Relaxed point defects in MgTeO4 (P2/c)

Each is one defect in a periodic cell, named by the atoms that it adds and removes. Nearby atoms may have rearranged, and its site needn't be the most stable one. Unless it was free, the lattice is the bulk crystal's, which may come from another functional.

One O vacancy (Mg16O63Te16, charge +2), loosely relaxed in r2SCAN:
95
Lattice="9.3779 -5.5994 0.0005 -9.3779 -5.5994 -0.0005 0.5466 -5.5994 -10.0605" pbc="T T T"
O -2.835 -14.589 -9.724
O 1.862 -14.612 -9.702
O -2.832 -8.998 -9.723
O 1.832 -8.978 -9.721
O -3.045 -11.898 -9.57
O 1.62 -11.893 -9.586
O 6.323 -11.898 -9.57
O 1.615 -6.247 -9.521
Mg 0.33 -15.95 -8.946
Te 2.822 -13.065 -8.867
Te -1.845 -13.069 -8.821
Mg -4.188 -10.374 -8.816
Mg 0.459 -10.335 -8.791
Mg 5.179 -10.335 -8.807
Te -1.877 -7.485 -8.799
Te 2.806 -7.47 -8.802
O -5.438 -11.859 -7.993
O -0.669 -11.901 -8.023
O 3.969 -11.919 -7.999
O -0.678 -6.298 -8.013
O -0.843 -14.596 -7.917
O -5.551 -9.001 -7.865
O 3.791 -8.981 -7.882
O -0.906 -8.987 -7.848
O 1.705 -13.546 -7.198
O -2.99 -7.817 -7.199
O 1.703 -7.801 -7.203
O 6.45 -7.832 -7.224
O -3.223 -10.529 -7.059
O 1.515 -10.525 -7.062
O 6.263 -10.512 -7.095
Mg 0.31 -12.031 -6.266
Te -2.044 -9.357 -6.276
Te 2.692 -9.333 -6.285
Te 7.441 -9.331 -6.313
Mg 5.059 -6.53 -6.318
Mg -4.268 -6.365 -6.3
Te -6.442 -9.065 -6.172
Mg 0.208 -6.69 -6.24
O -0.632 -4.881 -5.643
O -5.565 -10.524 -5.53
O -0.856 -10.525 -5.497
O 3.89 -10.493 -5.51
O 3.66 -7.813 -5.367
O 8.386 -7.825 -5.372
O -1.082 -7.868 -5.332
O -5.605 -7.66 -5.277
O -3.17 -8.996 -4.694
O 1.565 -8.982 -4.705
O 6.327 -9.023 -4.723
O -7.715 -8.946 -4.723
O 1.393 -11.865 -4.552
O -3.284 -6.251 -4.56
O 1.385 -6.283 -4.636
O 6.053 -6.319 -4.57
Mg -4.469 -10.385 -3.752
Mg 0.17 -10.324 -3.766
Mg 4.923 -10.309 -3.772
Te -2.173 -7.473 -3.756
Te 2.54 -7.465 -3.787
Te 7.252 -7.485 -3.782
Mg 0.221 -4.767 -3.802
Te -6.839 -7.379 -3.656
O -0.957 -11.895 -3.011
O -0.95 -6.303 -3.03
O 3.704 -6.273 -3.001
O -1.214 -8.992 -2.857
O 3.519 -8.98 -2.86
O -5.643 -6.213 -2.938
O -1.15 -3.398 -2.861
O -5.868 -8.943 -2.84
O -3.282 -7.799 -2.174
O 1.43 -7.816 -2.189
O 6.139 -7.82 -2.192
O 1.241 -4.909 -2.057
O 1.41 -2.2 -2.147
O 1.223 -10.527 -2.039
O -3.444 -4.912 -2.036
O 5.882 -4.913 -2.034
Te -2.319 -9.327 -1.275
Te 2.416 -9.348 -1.283
Mg 4.766 -6.468 -1.265
Mg 0.045 -6.446 -1.281
Te -2.264 -3.734 -1.263
Mg 0.036 -0.864 -1.254
Mg -4.603 -6.431 -1.235
Te 2.405 -3.744 -1.238
O -1.154 -10.542 -0.548
O -5.797 -4.909 -0.462
O -1.095 -4.918 -0.474
O 3.576 -4.927 -0.46
O -1.305 -7.828 -0.358
O 3.385 -7.817 -0.352
O -1.304 -2.216 -0.325
O 3.366 -2.201 -0.333

One O vacancy (Mg16O63Te16, charge +1, atomic moments summing to 0.8 μB), loosely relaxed in r2SCAN:
95
Lattice="9.3779 -5.5994 0.0005 -9.3779 -5.5994 -0.0005 0.5466 -5.5994 -10.0605" pbc="T T T"
O -2.835 -14.59 -9.72
O 1.849 -14.604 -9.704
O -2.83 -8.992 -9.722
O 1.842 -8.965 -9.719
O -3.063 -11.895 -9.576
O 1.638 -11.883 -9.598
O 6.34 -11.891 -9.571
O 1.621 -6.241 -9.519
Mg 0.352 -15.928 -8.938
Te -1.861 -13.06 -8.815
Te 2.817 -13.056 -8.81
Mg -4.216 -10.339 -8.811
Mg 0.475 -10.343 -8.807
Mg 5.173 -10.341 -8.794
Te -1.862 -7.478 -8.8
Te 2.815 -7.46 -8.8
O -0.69 -11.883 -8.026
O 3.989 -11.873 -8.019
O -5.444 -11.839 -7.982
O -0.666 -6.287 -8.012
O -0.858 -14.595 -7.91
O -0.889 -8.978 -7.855
O 3.798 -8.966 -7.877
O -5.543 -8.948 -7.889
O 1.684 -13.418 -7.237
O -2.969 -7.815 -7.201
O 1.716 -7.782 -7.196
O 6.431 -7.831 -7.22
O -3.19 -10.532 -7.084
O 1.508 -10.495 -7.072
O 6.246 -10.526 -7.073
Mg 0.341 -12.042 -6.286
Te -2.03 -9.357 -6.281
Te 2.696 -9.33 -6.287
Te 7.426 -9.338 -6.308
Mg 5.056 -6.49 -6.295
Mg -4.337 -6.441 -6.298
Te -6.602 -9.284 -6.232
Mg 0.22 -6.67 -6.238
O -0.648 -4.884 -5.629
O -5.431 -10.516 -5.493
O -0.841 -10.525 -5.503
O 3.877 -10.508 -5.513
O -5.713 -7.793 -5.352
O 3.672 -7.821 -5.36
O 8.374 -7.825 -5.378
O -1.064 -7.863 -5.335
O -3.143 -8.999 -4.69
O 1.569 -8.971 -4.708
O 6.323 -9.029 -4.708
O 1.386 -11.865 -4.556
O -7.787 -8.96 -4.632
O -3.299 -6.277 -4.571
O 1.406 -6.27 -4.636
O 6.069 -6.317 -4.555
Mg 0.194 -10.341 -3.77
Mg 4.904 -10.335 -3.777
Te -2.167 -7.478 -3.762
Te 2.55 -7.464 -3.779
Te 7.261 -7.487 -3.778
Mg 0.227 -4.752 -3.787
Mg -4.47 -10.369 -3.742
Te -6.84 -7.441 -3.736
O -0.947 -11.901 -3.003
O -5.641 -6.27 -2.991
O -0.952 -6.3 -3.03
O 3.713 -6.282 -2.985
O -1.202 -8.992 -2.852
O 3.513 -8.985 -2.856
O -1.153 -3.4 -2.853
O -5.852 -8.968 -2.831
O -3.273 -7.802 -2.173
O 1.424 -7.806 -2.198
O 6.141 -7.819 -2.186
O 1.444 -2.191 -2.144
O 1.222 -10.508 -2.032
O -3.449 -4.914 -2.041
O 1.239 -4.905 -2.042
O 5.898 -4.919 -2.029
Te -2.311 -9.327 -1.27
Te 2.406 -9.326 -1.264
Mg -4.629 -6.434 -1.253
Mg 0.06 -6.443 -1.273
Te -2.272 -3.733 -1.26
Mg 0.067 -0.863 -1.258
Mg 4.753 -6.464 -1.249
Te 2.413 -3.729 -1.249
O -1.144 -10.541 -0.538
O -5.797 -4.904 -0.476
O -1.102 -4.918 -0.477
O 3.587 -4.905 -0.461
O -1.309 -7.822 -0.35
O 3.366 -7.804 -0.345
O -1.296 -2.215 -0.327
O 3.378 -2.19 -0.32

One Mg vacancy (Mg15O64Te16, charge -2), loosely relaxed in r2SCAN:
95
Lattice="9.3779 -5.5994 0.0005 -9.3779 -5.5994 -0.0005 0.5466 -5.5994 -10.0605" pbc="T T T"
O 1.876 -14.544 -9.761
O -2.859 -14.581 -9.724
O -2.839 -9.004 -9.727
O 1.865 -9.025 -9.721
O -3.032 -11.892 -9.581
O 1.649 -11.877 -9.587
O 6.289 -11.915 -9.598
O 1.712 -6.311 -9.597
Te -1.86 -13.086 -8.793
Te 2.817 -13.093 -8.822
Mg -4.212 -10.361 -8.794
Mg 0.479 -10.356 -8.805
Mg 5.166 -10.362 -8.816
Te -1.882 -7.46 -8.807
Te 2.833 -7.46 -8.803
O -5.333 -11.917 -8.012
O -0.692 -11.876 -8.022
O 3.985 -11.893 -8.031
O -0.757 -6.311 -8.015
O -5.562 -8.983 -7.884
O -0.907 -9.024 -7.89
O 3.795 -9.002 -7.882
O -0.928 -14.542 -7.845
O 1.739 -13.388 -7.201
O -3.009 -7.844 -7.213
O 1.72 -7.821 -7.206
O 6.37 -7.794 -7.191
O -3.168 -10.528 -7.065
O 1.503 -10.512 -7.065
O 6.167 -10.506 -7.061
O 1.575 -4.932 -7.044
Mg 0.358 -6.354 -6.4
Mg 0.345 -12.065 -6.297
Te -6.687 -9.343 -6.301
Te -2 -9.328 -6.3
Te 2.681 -9.323 -6.295
Te 7.369 -9.326 -6.306
Mg -4.359 -6.462 -6.297
Mg 5.035 -6.444 -6.272
O -5.466 -10.482 -5.497
O -0.823 -10.508 -5.499
O 3.853 -10.509 -5.504
O -0.84 -4.903 -5.502
O -5.723 -7.805 -5.357
O -1.037 -7.8 -5.384
O 3.655 -7.813 -5.363
O 8.347 -7.796 -5.356
O -7.802 -8.982 -4.678
O -3.105 -8.992 -4.701
O 1.577 -9.001 -4.694
O 6.271 -8.987 -4.691
O 1.372 -11.886 -4.554
O -3.322 -6.296 -4.557
O 1.358 -6.302 -4.576
O 6.068 -6.29 -4.539
Mg 0.202 -10.358 -3.76
Mg -4.483 -10.333 -3.775
Mg 4.893 -10.348 -3.774
Te -6.837 -7.482 -3.768
Te -2.135 -7.478 -3.777
Te 2.535 -7.472 -3.779
Te 7.251 -7.474 -3.769
Mg 0.208 -4.758 -3.788
O -0.95 -11.901 -2.974
O -5.651 -6.296 -2.994
O -0.963 -6.286 -2.995
O 3.72 -6.289 -3.011
O -1.166 -8.98 -2.874
O 3.513 -8.989 -2.854
O -1.168 -3.402 -2.854
O -5.861 -8.992 -2.849
O -3.249 -7.806 -2.192
O 1.439 -7.797 -2.194
O 6.13 -7.814 -2.185
O 1.443 -2.2 -2.164
O 5.877 -4.882 -2.052
O 1.249 -10.5 -2.045
O -3.447 -4.91 -2.044
O 1.232 -4.91 -2.049
Te -2.281 -9.341 -1.251
Mg -4.613 -6.463 -1.254
Mg 0.064 -6.466 -1.251
Mg 4.752 -6.442 -1.277
Te -2.273 -3.725 -1.253
Te 2.408 -3.729 -1.253
Te 2.414 -9.322 -1.234
Mg 0.049 -0.752 -1.149
O -1.168 -10.53 -0.504
O -5.76 -4.907 -0.488
O -1.093 -4.912 -0.484
O 3.576 -4.927 -0.485
O -1.332 -7.789 -0.35
O 3.42 -7.792 -0.36
O -1.312 -2.22 -0.343
O 3.417 -2.246 -0.335

One Mg vacancy (Mg15O64Te16, charge -1, atomic moments summing to 0.8 μB), loosely relaxed in r2SCAN:
95
Lattice="9.3779 -5.5994 0.0005 -9.3779 -5.5994 -0.0005 0.5466 -5.5994 -10.0605" pbc="T T T"
O 1.879 -14.542 -9.758
O -2.86 -14.583 -9.727
O -2.841 -9.007 -9.736
O 1.859 -9.012 -9.717
O -3.041 -11.897 -9.577
O 1.649 -11.873 -9.588
O 6.312 -11.905 -9.604
O 1.685 -6.305 -9.566
Te -1.859 -13.082 -8.789
Te 2.814 -13.083 -8.822
Mg -4.214 -10.362 -8.796
Mg 0.478 -10.358 -8.804
Mg 5.169 -10.361 -8.813
Te -1.887 -7.485 -8.823
Te 2.842 -7.485 -8.785
O -5.358 -11.905 -8.005
O -0.694 -11.872 -8.023
O 3.996 -11.898 -8.033
O -0.729 -6.303 -8.047
O -0.925 -14.542 -7.852
O -5.563 -8.983 -7.884
O -0.903 -9.011 -7.893
O 3.797 -9.008 -7.873
O 1.739 -13.396 -7.197
O -2.988 -7.828 -7.218
O 1.718 -7.822 -7.205
O 6.365 -7.796 -7.195
O -3.173 -10.516 -7.065
O 1.504 -10.514 -7.065
O 6.191 -10.518 -7.069
O 1.572 -4.928 -7.056
Mg 0.364 -6.379 -6.383
Mg 0.343 -12.064 -6.296
Te -6.673 -9.322 -6.294
Te -1.993 -9.334 -6.294
Te 2.681 -9.338 -6.282
Te 7.374 -9.319 -6.311
Mg -4.354 -6.459 -6.296
Mg 5.036 -6.446 -6.27
O -5.477 -10.488 -5.501
O -0.821 -10.511 -5.499
O 3.863 -10.515 -5.505
O -0.818 -4.902 -5.526
O -5.715 -7.804 -5.351
O -1.033 -7.8 -5.388
O 3.652 -7.818 -5.364
O 8.348 -7.799 -5.358
O -7.797 -8.981 -4.685
O -3.104 -8.986 -4.702
O 1.575 -9.001 -4.69
O 6.277 -8.992 -4.695
O 1.37 -11.884 -4.551
O -3.316 -6.289 -4.561
O 1.363 -6.299 -4.578
O 6.066 -6.289 -4.54
Mg 0.198 -10.358 -3.759
Mg -4.484 -10.336 -3.775
Mg 4.893 -10.348 -3.774
Te -6.838 -7.469 -3.765
Te -2.133 -7.469 -3.782
Te 2.535 -7.47 -3.776
Te 7.251 -7.472 -3.772
Mg 0.211 -4.758 -3.79
O -0.955 -11.898 -2.973
O -5.655 -6.289 -2.988
O -0.961 -6.284 -2.998
O 3.72 -6.289 -3.01
O -1.171 -8.982 -2.865
O 3.509 -8.992 -2.853
O -1.166 -3.401 -2.859
O -5.864 -8.987 -2.848
O -3.256 -7.803 -2.198
O 1.437 -7.799 -2.192
O 6.133 -7.818 -2.184
O 1.44 -2.201 -2.159
O 1.225 -10.501 -2.022
O -3.456 -4.916 -2.043
O 1.23 -4.911 -2.049
O 5.886 -4.888 -2.048
Te -2.296 -9.321 -1.257
Mg -4.617 -6.459 -1.253
Mg 0.065 -6.465 -1.253
Mg 4.75 -6.445 -1.279
Te -2.272 -3.739 -1.268
Te 2.402 -3.734 -1.257
Te 2.411 -9.318 -1.238
Mg 0.042 -0.78 -1.167
O -1.164 -10.527 -0.492
O -5.783 -4.918 -0.479
O -1.096 -4.914 -0.483
O 3.581 -4.916 -0.483
O -1.331 -7.796 -0.352
O 3.421 -7.795 -0.356
O -1.311 -2.223 -0.344
O 3.396 -2.229 -0.329

One Te vacancy (Mg16O64Te15, charge -6), loosely relaxed in r2SCAN:
95
Lattice="9.3779 -5.5994 0.0005 -9.3779 -5.5994 -0.0005 0.5466 -5.5994 -10.0605" pbc="T T T"
O 1.893 -11.136 -10.043
O 1.674 -14.511 -9.928
O -2.841 -14.58 -9.727
O -2.821 -8.988 -9.69
O -3.04 -11.874 -9.571
O 1.714 -8.776 -9.629
O 1.633 -6.164 -9.58
O 6.261 -11.903 -9.527
Mg 0.633 -15.756 -8.838
Te -1.854 -13.052 -8.82
Mg 0.545 -10.338 -8.843
Mg 5.105 -10.337 -8.766
Mg -4.364 -10.154 -8.771
Te -1.876 -7.452 -8.789
Te 2.825 -7.347 -8.804
O -0.612 -11.903 -8.083
O -5.362 -11.762 -8.028
O 3.937 -8.775 -7.98
O -0.689 -6.274 -8.038
O -0.909 -14.588 -7.919
O -0.888 -8.981 -7.882
O -5.403 -8.91 -7.677
O 3.756 -11.136 -7.568
O 1.789 -7.818 -7.259
O -2.949 -7.784 -7.178
O 6.453 -7.758 -7.194
O -3.123 -10.528 -7.092
O 1.564 -4.952 -7.113
O 1.555 -13.518 -7.003
O 1.334 -10.456 -7.033
O 6.208 -10.475 -7.042
Te 2.936 -9.67 -6.525
Te -6.681 -9.226 -6.39
Mg 0.488 -6.496 -6.399
Mg 0.465 -12.125 -6.281
Te -1.977 -9.349 -6.281
Te 7.401 -9.312 -6.292
Mg 4.939 -6.391 -6.282
Mg -4.524 -6.508 -6.247
O -0.808 -4.938 -5.569
O -0.839 -10.552 -5.472
O -5.571 -10.497 -5.48
O 3.761 -7.908 -5.468
O -1.015 -7.837 -5.368
O 8.366 -7.815 -5.359
O 3.864 -10.591 -5.225
O -5.716 -7.833 -5.204
O 1.653 -9.094 -4.848
O -3.106 -9.012 -4.693
O 6.3 -9.006 -4.683
O 1.391 -6.426 -4.655
O 6.071 -6.288 -4.568
O 1.595 -3.487 -4.622
O 1.369 -12.002 -4.456
O -3.308 -6.307 -4.541
Te 2.596 -7.647 -3.918
Mg 0.266 -4.832 -3.924
Mg 0.375 -10.36 -3.808
Te -2.139 -7.5 -3.776
Te 7.24 -7.468 -3.774
Mg -4.652 -10.361 -3.74
Mg 4.834 -10.431 -3.624
Te -6.873 -7.648 -3.631
O 3.733 -6.404 -3.091
O -0.97 -11.887 -2.98
O -0.97 -6.308 -3.009
O 3.506 -9.086 -2.925
O -1.172 -9.011 -2.856
O -5.668 -6.425 -2.894
O -1.199 -3.407 -2.864
O 3.448 -3.495 -2.698
O 1.44 -7.834 -2.343
O 1.238 -4.993 -2.324
O -3.262 -7.837 -2.183
O 6.114 -7.815 -2.189
O 1.294 -10.495 -2.067
O 5.941 -4.953 -2.076
O 1.341 -2.309 -2.079
O -3.469 -4.938 -1.979
Te -2.299 -9.35 -1.267
Mg 0.247 -6.507 -1.303
Mg 4.636 -6.527 -1.266
Te -2.299 -3.714 -1.255
Mg 0.162 -0.792 -1.266
Te 2.404 -9.226 -1.155
Mg -4.765 -6.496 -1.15
Te 2.165 -4.072 -1.025
O -1.154 -10.529 -0.456
O 3.547 -7.918 -0.543
O -1.107 -4.876 -0.505
O 3.768 -4.857 -0.515
O -1.329 -7.785 -0.372
O -5.841 -4.952 -0.436
O -1.352 -2.159 -0.354
O 3.312 -2.219 -0.289

One Te vacancy (Mg16O64Te15, charge -5, atomic moments summing to 0.9 μB), loosely relaxed in r2SCAN:
95
Lattice="9.3779 -5.5994 0.0005 -9.3779 -5.5994 -0.0005 0.5466 -5.5994 -10.0605" pbc="T T T"
O 1.904 -11.188 -9.998
O 1.675 -14.526 -9.922
O -2.847 -14.581 -9.727
O -2.811 -8.995 -9.699
O -3.044 -11.876 -9.568
O 1.749 -8.811 -9.65
O 1.632 -6.183 -9.586
O 6.264 -11.907 -9.531
Mg 0.62 -15.768 -8.839
Te -1.859 -13.057 -8.813
Mg 0.507 -10.323 -8.829
Mg 5.135 -10.325 -8.774
Mg -4.349 -10.165 -8.769
Te -1.873 -7.454 -8.795
Te 2.826 -7.346 -8.802
O -0.618 -11.909 -8.079
O -5.361 -11.776 -8.025
O 3.907 -8.798 -7.964
O -0.685 -6.277 -8.039
O -0.917 -14.596 -7.912
O -0.887 -8.98 -7.882
O -5.405 -8.925 -7.686
O 3.733 -11.174 -7.618
O 1.771 -7.826 -7.258
O -2.948 -7.793 -7.185
O 6.437 -7.773 -7.194
O -3.121 -10.534 -7.089
O 1.56 -4.961 -7.113
O 1.559 -13.518 -6.984
O 1.337 -10.461 -7.046
O 6.198 -10.492 -7.047
Te 2.861 -9.583 -6.487
Te -6.679 -9.236 -6.399
Mg 0.467 -6.479 -6.377
Mg 0.449 -12.131 -6.283
Te -1.978 -9.35 -6.281
Te 7.392 -9.325 -6.292
Mg -4.503 -6.55 -6.272
Mg 4.95 -6.385 -6.276
O -5.578 -10.5 -5.474
O -0.833 -10.549 -5.476
O 3.731 -7.892 -5.472
O -0.811 -4.935 -5.548
O -1.015 -7.835 -5.365
O 8.355 -7.82 -5.359
O 3.894 -10.571 -5.321
O -5.707 -7.834 -5.214
O 1.649 -9.083 -4.853
O -3.107 -9.011 -4.694
O 6.294 -9.007 -4.684
O 1.386 -6.408 -4.628
O -3.312 -6.311 -4.554
O 6.065 -6.292 -4.562
O 1.602 -3.485 -4.591
O 1.373 -11.977 -4.473
Te 2.592 -7.624 -3.888
Mg 0.265 -4.824 -3.879
Mg 0.355 -10.356 -3.801
Te -2.14 -7.497 -3.776
Te 7.24 -7.469 -3.772
Mg -4.63 -10.361 -3.75
Mg 4.842 -10.422 -3.662
Te -6.866 -7.615 -3.666
O 3.725 -6.38 -3.077
O -0.964 -11.889 -2.987
O -0.966 -6.312 -2.997
O 3.504 -9.083 -2.949
O -1.173 -9.011 -2.854
O -5.66 -6.407 -2.917
O -1.185 -3.408 -2.861
O 3.457 -3.48 -2.699
O 1.429 -7.835 -2.338
O -3.263 -7.835 -2.184
O 6.126 -7.82 -2.186
O 1.206 -4.967 -2.204
O 1.301 -10.499 -2.073
O 5.93 -4.95 -2.07
O 1.374 -2.287 -2.08
O -3.458 -4.936 -1.996
Te -2.302 -9.352 -1.267
Mg 0.215 -6.565 -1.285
Mg 4.65 -6.533 -1.267
Te -2.284 -3.724 -1.256
Mg 0.151 -0.784 -1.273
Te 2.403 -9.233 -1.15
Mg -4.739 -6.474 -1.17
Te 2.258 -3.953 -1.074
O 3.533 -7.91 -0.557
O -1.157 -10.535 -0.459
O -1.093 -4.896 -0.498
O 3.754 -4.863 -0.5
O -1.333 -7.795 -0.365
O -5.833 -4.955 -0.437
O -1.332 -2.175 -0.35
O 3.332 -2.219 -0.295

One interstitial O atom (Mg16O65Te16, charge -2), loosely relaxed in r2SCAN:
97
Lattice="9.3779 -5.5994 0.0005 -9.3779 -5.5994 -0.0005 0.5466 -5.5994 -10.0605" pbc="T T T"
O 6.587 -9.055 -9.759
O 1.892 -14.598 -9.735
O -2.84 -9.012 -9.719
O 1.839 -8.978 -9.743
O -3.036 -11.935 -9.608
O 1.642 -11.913 -9.6
O 6.357 -11.891 -9.617
O 1.65 -6.28 -9.622
Te -1.828 -13.145 -8.885
Te 2.847 -13.071 -8.831
Mg -4.183 -10.396 -8.833
Mg 0.463 -10.371 -8.826
Mg 5.202 -10.325 -8.829
Te -1.85 -7.481 -8.826
Te 2.817 -7.468 -8.838
Mg 0.507 -15.927 -8.737
O -0.686 -11.923 -8.063
O -5.381 -11.893 -8.04
O 4.025 -11.897 -8.037
O -0.671 -6.317 -8.023
O -0.88 -14.605 -7.872
O -5.56 -8.999 -7.906
O -0.892 -9.002 -7.894
O 3.794 -8.986 -7.912
O 6.378 -7.828 -7.296
O 1.74 -13.414 -7.242
O -2.965 -7.806 -7.232
O 1.721 -7.804 -7.228
O -3.179 -10.506 -7.086
O 1.519 -10.503 -7.107
O 6.222 -10.507 -7.084
O 1.538 -4.916 -7.055
Mg 0.32 -12.096 -6.296
Te -6.664 -9.313 -6.3
Te -2.002 -9.326 -6.303
Te 2.705 -9.328 -6.323
Te 7.349 -9.278 -6.26
Mg 5.082 -6.482 -6.311
Mg -4.316 -6.435 -6.301
Mg 0.32 -6.432 -6.276
O 3.938 -10.453 -5.551
O -1.09 -13.389 -5.462
O -5.513 -10.531 -5.535
O -0.811 -10.503 -5.542
O -0.828 -4.89 -5.517
O -5.666 -7.849 -5.38
O -1.031 -7.813 -5.381
O 3.653 -7.793 -5.392
O 1.678 -11.749 -4.769
O -3.108 -8.995 -4.721
O 1.579 -8.971 -4.737
O -7.822 -8.935 -4.743
O 6.279 -8.937 -4.675
O -3.289 -6.291 -4.578
O 1.374 -6.275 -4.564
O 6.092 -6.235 -4.563
Mg 0.292 -10.356 -3.857
Mg -4.518 -10.332 -3.815
Mg 4.958 -10.311 -3.791
Te -2.133 -7.479 -3.762
Te 2.546 -7.47 -3.799
Te -6.822 -7.439 -3.794
Mg 0.175 -4.705 -3.786
Te 7.355 -7.267 -3.655
O -0.254 -12.276 -3.526
O -5.601 -6.303 -3.009
O -0.927 -6.297 -3.024
O 3.724 -6.299 -3.015
O -5.904 -8.997 -2.918
O -1.153 -9.033 -2.919
O 3.507 -9.006 -2.891
O -1.168 -3.369 -2.808
O 6.034 -7.943 -2.203
O -3.199 -7.828 -2.218
O 1.448 -7.814 -2.197
O 7.452 -5.887 -2.181
O 1.488 -2.187 -2.151
O 1.252 -10.512 -2.084
O -3.435 -4.984 -2.051
O 1.215 -4.903 -2.061
O 5.443 -4.621 -1.92
Te -2.281 -9.585 -1.363
Te 2.426 -9.342 -1.281
Mg -4.567 -6.517 -1.29
Mg 0.034 -6.476 -1.266
Mg 4.776 -6.459 -1.293
Mg 9.344 -6.388 -1.346
Te -2.302 -3.749 -1.285
Te 2.414 -3.74 -1.277
O -5.769 -4.926 -0.511
O -1.112 -4.919 -0.488
O -1.306 -7.833 -0.407
O 3.407 -7.817 -0.368
O 3.456 -4.985 -0.408
O -0.975 -10.402 -0.344
O -1.303 -2.242 -0.33
O 3.42 -2.246 -0.339

One interstitial O atom (Mg16O65Te16, charge -1, atomic moments summing to 0.9 μB), loosely relaxed in r2SCAN:
97
Lattice="9.3779 -5.5994 0.0005 -9.3779 -5.5994 -0.0005 0.5466 -5.5994 -10.0605" pbc="T T T"
O 1.851 -8.983 -9.751
O -2.837 -14.571 -9.731
O 1.859 -14.589 -9.741
O -2.851 -9.009 -9.71
O -3.043 -11.887 -9.586
O 1.639 -11.897 -9.598
O 6.348 -11.896 -9.609
O 1.637 -6.286 -9.63
Mg 0.487 -15.939 -8.787
Te -1.862 -13.077 -8.815
Te 2.83 -13.068 -8.825
Mg -4.21 -10.359 -8.82
Mg 0.471 -10.346 -8.824
Mg 5.183 -10.338 -8.832
Te -1.858 -7.482 -8.818
Te 2.814 -7.464 -8.839
O -5.389 -11.885 -8.043
O -0.684 -11.89 -8.032
O 4.012 -11.892 -8.041
O -0.679 -6.304 -8.033
O -0.898 -14.592 -7.901
O -5.574 -8.994 -7.908
O -0.893 -8.994 -7.888
O 3.798 -8.981 -7.914
O 6.377 -7.819 -7.252
O 1.732 -13.413 -7.232
O -2.968 -7.807 -7.22
O 1.722 -7.803 -7.234
O -3.184 -10.505 -7.081
O 1.519 -10.498 -7.1
O 6.215 -10.517 -7.099
O 1.523 -4.908 -7.076
Mg 0.339 -12.074 -6.284
Te -6.669 -9.325 -6.304
Te -2.002 -9.327 -6.303
Te 2.708 -9.325 -6.322
Te 7.368 -9.321 -6.288
Mg 5.054 -6.469 -6.309
Mg -4.332 -6.442 -6.307
Mg 0.34 -6.446 -6.294
O -5.511 -10.528 -5.524
O -0.812 -10.497 -5.533
O 3.929 -10.462 -5.544
O 8.318 -7.835 -5.463
O -0.821 -4.918 -5.525
O -5.66 -7.851 -5.387
O -1.025 -7.813 -5.376
O 3.662 -7.797 -5.389
O 1.648 -11.784 -4.735
O -7.8 -8.952 -4.726
O -3.103 -8.993 -4.706
O 1.582 -8.961 -4.74
O 6.295 -8.979 -4.69
O -3.298 -6.287 -4.581
O 1.385 -6.272 -4.57
O 6.093 -6.284 -4.584
Mg -4.47 -10.358 -3.8
Mg 0.288 -10.312 -3.849
Mg 4.939 -10.319 -3.776
Te -6.785 -7.458 -3.8
Te -2.133 -7.467 -3.783
Te 2.555 -7.464 -3.796
Mg 0.195 -4.722 -3.791
Te 7.315 -7.399 -3.73
O -0.29 -12.221 -3.558
O -5.597 -6.302 -3.003
O -0.935 -6.297 -3.02
O 3.742 -6.299 -3.008
O -5.853 -9.004 -2.891
O -1.175 -9.016 -2.876
O 3.491 -9.01 -2.888
O -1.165 -3.379 -2.822
O 7.566 -6.129 -2.317
O 5.993 -7.992 -2.216
O -3.22 -7.79 -2.198
O 1.44 -7.804 -2.202
O 1.495 -2.199 -2.181
O 1.225 -10.505 -2.072
O 1.232 -4.903 -2.065
O -3.428 -5.002 -2.047
O 5.692 -4.737 -1.941
Te -2.286 -9.338 -1.268
Te 2.407 -9.332 -1.281
Mg -4.602 -6.474 -1.264
Mg 4.78 -6.485 -1.281
Mg 0.058 -6.439 -1.272
Te -2.318 -3.752 -1.273
Te 2.425 -3.735 -1.281
Mg -0.005 -0.836 -1.336
O 3.529 -4.954 -0.457
O -5.788 -4.912 -0.503
O -1.11 -4.913 -0.489
O -1.074 -10.429 -0.413
O -1.317 -7.786 -0.363
O 3.385 -7.814 -0.361
O -1.309 -2.253 -0.321
O 3.409 -2.226 -0.344
